Relaxed surfaces of Y2NiRh (Fm-3m)

Miller indices refer to the conventional cell with roughly a = 6.8 Å. A slab's termination, or an adsorbate's site, needn't be the most stable one. Unless it was free, the lattice is the bulk crystal's, which may come from another functional.

A (110) slab (6 Ni, 6 Rh and 12 Y atoms), relaxed in r2SCAN:
24
Lattice="4.8044 0 0 0 6.7945 0 0 0 27.3111" pbc="T T F"
Y 2.402 1.703 7.607
Y 2.402 5.091 7.607
Ni 0 0 7.95
Rh 0 3.397 7.915
Ni 2.402 3.397 9.928
Rh 2.402 0 9.954
Y 0 1.704 10.076
Y 0 5.091 10.076
Y 2.402 1.698 12.432
Y 2.402 5.096 12.432
Ni 0 0 12.531
Rh 0 3.397 12.529
Rh 2.402 0 14.782
Ni 2.402 3.397 14.78
Y 0 1.699 14.879
Y 0 5.095 14.879
Y 2.402 1.694 17.236
Y 2.402 5.101 17.236
Ni 0 0 17.383
Rh 0 3.397 17.357
Rh 2.402 0 19.396
Ni 2.402 3.397 19.361
Y 0 1.694 19.704
Y 0 5.1 19.704

A (111) slab (8 Ni, 8 Rh and 16 Y atoms), relaxed in r2SCAN:
32
Lattice="4.8044 0 0 0 8.3215 0 0 0 30.9912" pbc="T T F"
Ni 0 8.316 8.242
Y 0 2.725 8.586
Y 2.402 6.98 8.569
Rh 2.402 1.403 9.625
Rh 0 5.558 9.662
Y 2.402 4.172 10.563
Y 0 0.008 10.707
Ni 0 2.819 11.436
Ni 2.402 6.909 11.519
Y 2.402 1.419 12.544
Y 0 5.532 12.537
Rh 2.402 4.164 13.534
Rh 0 0.011 13.607
Y 0 2.785 14.508
Y 2.402 6.93 14.5
Ni 2.402 1.388 15.475
Ni 0 5.547 15.516
Y 0 0.005 16.492
Y 2.402 4.15 16.483
Rh 2.402 6.924 17.384
Rh 0 2.77 17.458
Y 0 5.515 18.447
Y 2.402 1.403 18.454
Ni 0 0.025 19.472
Ni 2.402 4.116 19.555
Y 2.402 6.927 20.285
Y 0 2.762 20.428
Rh 2.402 1.376 21.329
Rh 0 5.531 21.366
Y 2.402 4.209 22.405
Y 0 8.276 22.422
Ni 2.402 6.94 22.749

A (331) slab (14 Ni, 14 Rh and 28 Y atoms), relaxed in r2SCAN:
56
Lattice="9.6089 0 0 2.4022 10.471 0 0 0 26.2113" pbc="T T F"
Y 4.875 9.029 8.119
Y 9.539 9.033 8.114
Ni 2.404 10.057 8.174
Y 4.774 5.6 8.719
Y 9.647 5.607 8.717
Rh 7.21 7.346 8.691
Rh 2.407 7.392 8.671
Y 9.613 2.149 9.41
Y 4.796 2.164 9.472
Ni 2.417 3.94 9.46
Ni 7.184 3.908 9.457
Rh 2.395 0.541 10.091
Rh 7.213 0.542 10.087
Y 7.208 9.407 10.515
Ni 9.59 7.725 10.647
Y 2.4 9.374 10.583
Ni 4.824 7.731 10.651
Y 2.405 6.062 11.126
Y 7.208 6.054 11.115
Rh 4.806 4.365 11.388
Rh 9.61 4.388 11.39
Y 2.392 2.767 11.924
Y 7.215 2.755 11.913
Ni 4.8 1.189 12.241
Ni 9.612 1.204 12.278
Y 4.808 9.961 12.811
Y 9.604 9.96 12.812
Rh 7.204 8.284 13.06
Rh 2.405 8.249 13.151
Y 4.801 6.572 13.401
Y 9.614 6.573 13.4
Ni 7.203 4.858 13.933
Ni 2.407 4.873 13.97
Y 4.814 3.295 14.287
Y 9.6 3.307 14.298
Rh 2.401 1.697 14.824
Rh 7.205 1.674 14.821
Y 4.802 0 15.086
Y 9.608 0.008 15.096
Y 7.209 7.16 15.629
Ni 4.784 8.803 15.561
Ni 9.627 8.809 15.564
Y 2.401 7.126 15.697
Rh 4.812 5.521 16.121
Rh 9.603 5.52 16.125
Y 2.411 3.898 16.74
Ni 4.79 2.122 16.752
Ni 9.632 2.155 16.754
Y 7.203 3.913 16.802
Y 2.433 0.463 17.492
Y 7.168 0.455 17.494
Rh 7.202 9.141 17.541
Rh 2.399 9.187 17.52
Ni 7.205 6.476 18.038
Y 4.734 7.504 18.092
Y 9.678 7.5 18.098

A (211) slab (8 Ni, 8 Rh and 16 Y atoms), relaxed in r2SCAN:
32
Lattice="4.8044 0 0 0 11.7684 0 0 0 25.0084" pbc="T T F"
Y 0 4.632 7.719
Y 0 10.546 7.66
Rh 0 1.665 7.981
Ni 0 7.605 8.035
Y 2.402 1.079 8.913
Y 2.402 6.938 8.915
Rh 2.402 9.872 9.118
Ni 2.402 4.066 9.184
Rh 0 5.791 10.321
Ni 0 11.669 10.267
Y 0 2.871 10.515
Y 0 8.775 10.488
Y 2.402 10.849 11.745
Rh 2.402 1.972 11.828
Y 2.402 4.959 11.778
Ni 2.402 7.837 11.787
Ni 0 3.931 13.222
Y 0 6.81 13.23
Rh 0 9.796 13.18
Y 0 0.919 13.263
Y 2.402 2.993 14.521
Y 2.402 8.897 14.494
Ni 2.402 0.099 14.741
Rh 2.402 5.977 14.687
Ni 0 7.703 15.824
Rh 0 1.896 15.891
Y 0 4.83 16.094
Y 0 10.69 16.095
Ni 2.402 4.163 16.973
Rh 2.402 10.104 17.028
Y 2.402 1.222 17.349
Y 2.402 7.137 17.289

A (211) slab (16 Ni, 16 Rh and 32 Y atoms), relaxed in r2SCAN:
64
Lattice="9.6089 0 0 0 11.7684 0 0 0 26.3954" pbc="T T F"
Y 4.804 10.313 7.737
Y 4.804 4.425 7.769
Rh 4.804 1.427 8.2
Ni 4.804 7.345 8.213
Y 2.302 6.706 8.945
Y 7.307 6.706 8.945
Y 2.289 0.837 8.959
Y 7.32 0.837 8.959
Ni 2.674 3.793 9.326
Ni 6.934 3.793 9.326
Rh 2.653 9.657 9.284
Rh 6.956 9.657 9.284
Y 0 3.213 10.178
Y 0 9.112 10.157
Rh 4.804 5.663 10.337
Ni 4.804 11.552 10.319
Rh 0 6.1 10.515
Ni 0 0.258 10.568
Y 4.804 2.707 10.627
Y 4.804 8.608 10.631
Rh 2.297 1.959 11.735
Rh 7.312 1.959 11.735
Ni 2.272 7.827 11.677
Ni 7.337 7.827 11.677
Y 2.416 4.92 11.833
Y 7.193 4.92 11.833
Y 2.433 10.81 11.841
Y 7.176 10.81 11.841
Y 0 1.108 13.11
Ni 0 3.968 13.074
Y 0 6.987 13.087
Rh 0 9.858 13.064
Y 4.804 0.858 13.308
Ni 4.804 3.878 13.321
Y 4.804 6.738 13.285
Rh 4.804 9.756 13.331
Y 2.388 2.925 14.562
Y 7.221 2.925 14.562
Y 2.372 8.804 14.554
Y 7.237 8.804 14.554
Ni 2.532 0.019 14.718
Ni 7.077 0.019 14.718
Rh 2.508 5.887 14.66
Rh 7.101 5.887 14.66
Y 0 5.139 15.769
Ni 4.804 7.588 15.828
Y 0 11.006 15.764
Rh 4.804 1.745 15.88
Rh 0 2.183 16.059
Ni 0 8.062 16.076
Y 4.804 4.633 16.218
Y 4.804 10.502 16.238
Ni 2.13 4.053 17.07
Ni 7.479 4.053 17.07
Rh 2.152 9.957 17.111
Rh 7.457 9.957 17.111
Y 2.516 7.009 17.436
Y 7.093 7.009 17.436
Y 2.502 1.14 17.45
Y 7.107 1.14 17.45
Ni 0 0.501 18.182
Rh 0 6.418 18.195
Y 0 3.42 18.626
Y 0 9.301 18.658
